Relaxed structures from a DFT study of Ti(N(CH3)2)2Cp adsorbed on Al-terminated γ-TiAl(110)

They can include metastable forms and reference structures, such as a clean host or a free molecule. Learned potentials proposed many of the starting structures, and made any amorphous part.

A slab (Al64C9H17N2Ti49), relaxed in rev-vdW-DF2 with the first 64 atoms held:
141
Lattice="13.8647 0 0 -4.3372 13.1689 0 0 0 27.5" pbc="T T F"
Al 5.795 0.823 6
Al 12.727 0.823 6
Al 3.519 2.469 6
Al 10.452 2.469 6
Al 1.244 4.115 6
Al 8.177 4.115 6
Al -1.031 5.761 6
Al 5.901 5.761 6
Al 3.626 7.407 6
Al 10.559 7.407 6
Al 1.351 9.054 6
Al 8.283 9.054 6
Al -0.924 10.7 6
Al 6.008 10.7 6
Al -3.2 12.346 6
Al 3.733 12.346 6
Ti 3.466 0 7.404
Ti 10.399 0 7.404
Ti 1.191 1.646 7.404
Ti 8.123 1.646 7.404
Ti -1.084 3.292 7.404
Ti 5.848 3.292 7.404
Ti 3.573 4.938 7.404
Ti 10.505 4.938 7.404
Ti 1.298 6.584 7.404
Ti 8.23 6.584 7.404
Ti -0.978 8.23 7.404
Ti 5.955 8.23 7.404
Ti -3.253 9.877 7.404
Ti 3.679 9.877 7.404
Ti 1.404 11.523 7.404
Ti 8.337 11.523 7.404
Al 5.795 0.823 8.808
Al 12.727 0.823 8.808
Al 3.519 2.469 8.808
Al 10.452 2.469 8.808
Al 1.244 4.115 8.808
Al 8.177 4.115 8.808
Al -1.031 5.761 8.808
Al 5.901 5.761 8.808
Al 3.626 7.407 8.808
Al 10.559 7.407 8.808
Al 1.351 9.054 8.808
Al 8.283 9.054 8.808
Al -0.924 10.7 8.808
Al 6.008 10.7 8.808
Al -3.2 12.346 8.808
Al 3.733 12.346 8.808
Ti 3.466 0 10.212
Ti 10.399 0 10.212
Ti 1.191 1.646 10.212
Ti 8.123 1.646 10.212
Ti -1.084 3.292 10.212
Ti 5.848 3.292 10.212
Ti 3.573 4.938 10.212
Ti 10.505 4.938 10.212
Ti 1.298 6.584 10.212
Ti 8.23 6.584 10.212
Ti -0.978 8.23 10.212
Ti 5.955 8.23 10.212
Ti -3.253 9.877 10.212
Ti 3.679 9.877 10.212
Ti 1.404 11.523 10.212
Ti 8.337 11.523 10.212
Al 5.802 0.823 11.624
Al 12.729 0.829 11.633
Al 3.525 2.469 11.622
Al 10.46 2.464 11.63
Al 1.243 4.125 11.616
Al 8.179 4.108 11.624
Al -1.035 5.782 11.643
Al 5.903 5.757 11.622
Al 3.616 7.405 11.616
Al 10.568 7.412 11.631
Al 1.33 9.05 11.644
Al 8.279 9.05 11.623
Al -0.925 10.69 11.631
Al 6.003 10.696 11.633
Al 3.74 12.339 11.631
Al -3.197 12.351 11.623
Ti 3.485 0.004 13.046
Ti 8.139 1.635 13.047
Ti 1.202 1.66 13.025
Ti 5.856 3.286 13.035
Ti 3.574 4.937 13.023
Ti 10.495 4.914 13.039
Ti 8.232 6.565 13.045
Ti 5.946 8.216 13.025
Ti 10.604 9.883 13.026
Ti 1.425 11.54 13.04
Ti -1.075 3.335 13.063
Ti 1.275 6.599 13.067
Ti -0.986 8.236 13.147
Ti 3.642 9.855 13.063
Ti 8.339 11.521 13.054
Ti 6.07 13.163 13.06
Al 3.53 2.47 14.348
Al 1.272 4.109 14.32
Al 5.903 5.751 14.348
Al 3.641 7.383 14.318
Al 10.539 7.408 14.343
Al 8.256 9.03 14.33
Al -0.928 10.718 14.344
Al -3.185 12.38 14.329
Al 5.81 0.828 14.361
Al 12.74 0.84 14.358
Al 10.47 2.472 14.369
Al 8.176 4.1 14.361
Al 5.996 10.682 14.358
Al 3.736 12.328 14.37
Al -1.025 5.76 14.564
Al 1.353 9.047 14.562
Ti -0.992 8.242 16.196
H 10.341 10.092 16.212
H 10.675 5.646 16.514
N -1.076 5.966 16.511
N 1.146 9.015 16.509
H 0.818 11.127 16.529
H 2.088 7.122 16.737
H 1.01 5.63 16.759
H 11.65 4.221 16.911
C -2.864 9.61 16.93
H 2.471 10.62 16.918
C 11.576 5.316 17.05
C 1.404 10.362 17.058
C 2.02 8.09 17.248
H -0.026 4.306 17.322
C 0.061 5.407 17.26
H 9.995 7.647 17.267
H 3.046 8.501 17.311
H -1.298 11.164 17.272
C 10.831 8.313 17.471
C -1.68 10.165 17.473
H 11.445 5.506 18.13
H 1.187 10.422 18.138
H 0.103 5.8 18.295
H 1.661 7.925 18.282
C -1.964 8.079 18.38
C -1.133 9.215 18.381
H -1.81 7.191 18.985
H -0.241 9.337 18.987

A slab (Al64C9H17N2Ti49, net moment 0.3 μB), relaxed in rev-vdW-DF2 with the first 64 atoms held:
141
Lattice="13.8647 0 0 -4.3372 13.1689 0 0 0 27.5" pbc="T T F"
Al 5.795 0.823 6
Al 12.727 0.823 6
Al 3.519 2.469 6
Al 10.452 2.469 6
Al 1.244 4.115 6
Al 8.177 4.115 6
Al -1.031 5.761 6
Al 5.901 5.761 6
Al 3.626 7.407 6
Al 10.559 7.407 6
Al 1.351 9.054 6
Al 8.283 9.054 6
Al -0.924 10.7 6
Al 6.008 10.7 6
Al -3.2 12.346 6
Al 3.733 12.346 6
Ti 3.466 0 7.404
Ti 10.399 0 7.404
Ti 1.191 1.646 7.404
Ti 8.123 1.646 7.404
Ti -1.084 3.292 7.404
Ti 5.848 3.292 7.404
Ti 3.573 4.938 7.404
Ti 10.505 4.938 7.404
Ti 1.298 6.584 7.404
Ti 8.23 6.584 7.404
Ti -0.978 8.23 7.404
Ti 5.955 8.23 7.404
Ti -3.253 9.877 7.404
Ti 3.679 9.877 7.404
Ti 1.404 11.523 7.404
Ti 8.337 11.523 7.404
Al 5.795 0.823 8.808
Al 12.727 0.823 8.808
Al 3.519 2.469 8.808
Al 10.452 2.469 8.808
Al 1.244 4.115 8.808
Al 8.177 4.115 8.808
Al -1.031 5.761 8.808
Al 5.901 5.761 8.808
Al 3.626 7.407 8.808
Al 10.559 7.407 8.808
Al 1.351 9.054 8.808
Al 8.283 9.054 8.808
Al -0.924 10.7 8.808
Al 6.008 10.7 8.808
Al -3.2 12.346 8.808
Al 3.733 12.346 8.808
Ti 3.466 0 10.212
Ti 10.399 0 10.212
Ti 1.191 1.646 10.212
Ti 8.123 1.646 10.212
Ti -1.084 3.292 10.212
Ti 5.848 3.292 10.212
Ti 3.573 4.938 10.212
Ti 10.505 4.938 10.212
Ti 1.298 6.584 10.212
Ti 8.23 6.584 10.212
Ti -0.978 8.23 10.212
Ti 5.955 8.23 10.212
Ti -3.253 9.877 10.212
Ti 3.679 9.877 10.212
Ti 1.404 11.523 10.212
Ti 8.337 11.523 10.212
Al 5.786 0.83 11.629
Al 12.721 0.811 11.635
Al 3.516 2.465 11.631
Al 10.451 2.46 11.627
Al 1.241 4.11 11.631
Al 8.168 4.125 11.623
Al -1.022 5.755 11.629
Al 5.902 5.788 11.638
Al 3.651 7.416 11.638
Al 10.566 7.404 11.601
Al 1.363 9.048 11.623
Al 8.274 9.058 11.64
Al -0.933 10.696 11.627
Al 6.015 10.692 11.64
Al -3.209 12.336 11.635
Al 3.727 12.352 11.601
Ti 8.117 1.669 13.022
Ti 12.775 3.273 13.049
Ti 10.503 4.919 13.027
Ti 8.233 6.602 13.035
Ti -0.954 8.231 13.022
Ti 3.696 9.885 13.035
Ti 1.387 11.514 13.027
Ti -0.888 13.158 13.049
Ti 1.18 1.631 13.054
Ti 5.832 3.322 13.063
Ti 3.551 4.909 13.054
Ti 1.331 6.579 13.063
Ti 10.584 9.854 13.061
Ti 8.331 11.514 13.076
Ti 6.049 13.135 13.061
Ti 6.002 8.296 13.179
Al 5.78 0.829 14.345
Al 8.174 4.12 14.345
Al -1.021 5.749 14.345
Al 10.624 7.383 14.274
Al 1.356 9.052 14.345
Al 3.69 12.4 14.274
Al 12.71 0.804 14.376
Al 3.51 2.457 14.374
Al 10.444 2.457 14.352
Al 1.236 4.102 14.374
Al 5.909 5.792 14.359
Al 3.653 7.425 14.36
Al -0.933 10.688 14.352
Al -3.213 12.324 14.376
Al 8.342 9.041 14.576
Al 5.979 10.752 14.576
Ti 6.07 8.392 16.244
H 8.506 6.474 16.27
H 3.49 10.11 16.27
N 8.278 8.583 16.509
N 5.565 10.549 16.509
H 4.183 5.795 16.611
H 10.009 7.348 16.662
H 3.852 11.811 16.663
C 8.914 7.304 16.86
H 8.8 10.608 16.928
C 4.152 10.756 16.861
H 7.327 11.675 16.926
C 4.728 6.544 17.184
H 10.007 9.415 17.408
C 8.92 9.608 17.356
C 6.34 11.478 17.355
H 5.819 12.451 17.406
H 6.717 5.572 17.485
H 3.19 8.136 17.489
C 6.055 6.414 17.671
C 4.196 7.766 17.674
H 8.813 7.077 17.936
H 3.968 10.589 17.937
H 8.522 9.605 18.388
H 6.461 11.1 18.387
C 6.324 7.539 18.496
C 5.184 8.367 18.497
H 7.238 7.732 19.049
H 5.087 9.296 19.051

A slab (Al64C9H17N2Ti49, net moment 0.3 μB), relaxed in rev-vdW-DF2 with the first 64 atoms held:
141
Lattice="13.8647 0 0 -4.3372 13.1689 0 0 0 27.5" pbc="T T F"
Al 5.795 0.823 6
Al 12.727 0.823 6
Al 3.519 2.469 6
Al 10.452 2.469 6
Al 1.244 4.115 6
Al 8.177 4.115 6
Al -1.031 5.761 6
Al 5.901 5.761 6
Al 3.626 7.407 6
Al 10.559 7.407 6
Al 1.351 9.054 6
Al 8.283 9.054 6
Al -0.924 10.7 6
Al 6.008 10.7 6
Al -3.2 12.346 6
Al 3.733 12.346 6
Ti 3.466 0 7.404
Ti 10.399 0 7.404
Ti 1.191 1.646 7.404
Ti 8.123 1.646 7.404
Ti -1.084 3.292 7.404
Ti 5.848 3.292 7.404
Ti 3.573 4.938 7.404
Ti 10.505 4.938 7.404
Ti 1.298 6.584 7.404
Ti 8.23 6.584 7.404
Ti -0.978 8.23 7.404
Ti 5.955 8.23 7.404
Ti -3.253 9.877 7.404
Ti 3.679 9.877 7.404
Ti 1.404 11.523 7.404
Ti 8.337 11.523 7.404
Al 5.795 0.823 8.808
Al 12.727 0.823 8.808
Al 3.519 2.469 8.808
Al 10.452 2.469 8.808
Al 1.244 4.115 8.808
Al 8.177 4.115 8.808
Al -1.031 5.761 8.808
Al 5.901 5.761 8.808
Al 3.626 7.407 8.808
Al 10.559 7.407 8.808
Al 1.351 9.054 8.808
Al 8.283 9.054 8.808
Al -0.924 10.7 8.808
Al 6.008 10.7 8.808
Al -3.2 12.346 8.808
Al 3.733 12.346 8.808
Ti 3.466 0 10.212
Ti 10.399 0 10.212
Ti 1.191 1.646 10.212
Ti 8.123 1.646 10.212
Ti -1.084 3.292 10.212
Ti 5.848 3.292 10.212
Ti 3.573 4.938 10.212
Ti 10.505 4.938 10.212
Ti 1.298 6.584 10.212
Ti 8.23 6.584 10.212
Ti -0.978 8.23 10.212
Ti 5.955 8.23 10.212
Ti -3.253 9.877 10.212
Ti 3.679 9.877 10.212
Ti 1.404 11.523 10.212
Ti 8.337 11.523 10.212
Al 5.803 0.816 11.629
Al 12.733 0.835 11.635
Al 3.525 2.463 11.601
Al 10.461 2.479 11.635
Al 1.237 4.122 11.64
Al 8.186 4.119 11.627
Al -1.022 5.757 11.64
Al 5.889 5.767 11.624
Al 3.601 7.398 11.638
Al 10.551 7.411 11.601
Al 1.351 9.027 11.637
Al 8.274 9.06 11.629
Al -0.915 10.69 11.623
Al 6.011 10.705 11.631
Al -3.199 12.355 11.627
Al 3.737 12.35 11.631
Ti 8.14 1.657 13.05
Ti 5.865 3.3 13.027
Ti 3.557 4.929 13.036
Ti 8.207 6.584 13.022
Ti -0.98 8.213 13.034
Ti -3.25 9.896 13.027
Ti 8.342 11.543 13.049
Ti -0.865 13.146 13.021
Ti 10.409 0.015 13.054
Ti 1.203 1.679 13.06
Ti -1.079 3.301 13.076
Ti 10.534 4.962 13.063
Ti 5.921 8.236 13.063
Ti 3.701 9.906 13.054
Ti 1.42 11.492 13.063
Ti 1.251 6.518 13.178
Al 5.81 0.817 14.345
Al 3.562 2.414 14.273
Al 5.896 5.763 14.346
Al 10.494 7.432 14.275
Al 8.273 9.067 14.345
Al -0.921 10.696 14.344
Al 12.744 0.843 14.376
Al 10.465 2.491 14.376
Al 8.186 4.127 14.352
Al 3.599 7.39 14.36
Al 1.344 9.023 14.359
Al 6.017 10.713 14.374
Al -3.191 12.358 14.352
Al 3.742 12.358 14.374
Al 1.273 4.062 14.574
Al -1.087 5.775 14.579
Ti 1.191 6.42 16.243
H 3.763 4.683 16.275
H -1.23 8.351 16.263
N 1.684 4.26 16.508
N -1.018 6.241 16.51
H 3.107 8.996 16.608
H 3.386 2.985 16.667
H 11.125 7.491 16.658
H -0.088 3.145 16.915
C 3.094 4.042 16.864
H 12.311 4.221 16.942
C -1.644 7.526 16.857
C 2.553 8.254 17.181
C 0.898 3.335 17.349
H 1.413 2.359 17.402
C -1.666 5.225 17.363
H 11.113 5.425 17.414
H 4.073 6.647 17.493
H 0.574 9.249 17.477
C 3.071 7.028 17.675
C 1.226 8.4 17.665
H 3.276 4.208 17.94
H -1.542 7.756 17.931
H 0.775 3.714 18.381
H -1.269 5.232 18.395
C 2.074 6.439 18.497
C 0.944 7.28 18.493
H 0.027 7.099 19.045
H 2.16 5.51 19.053
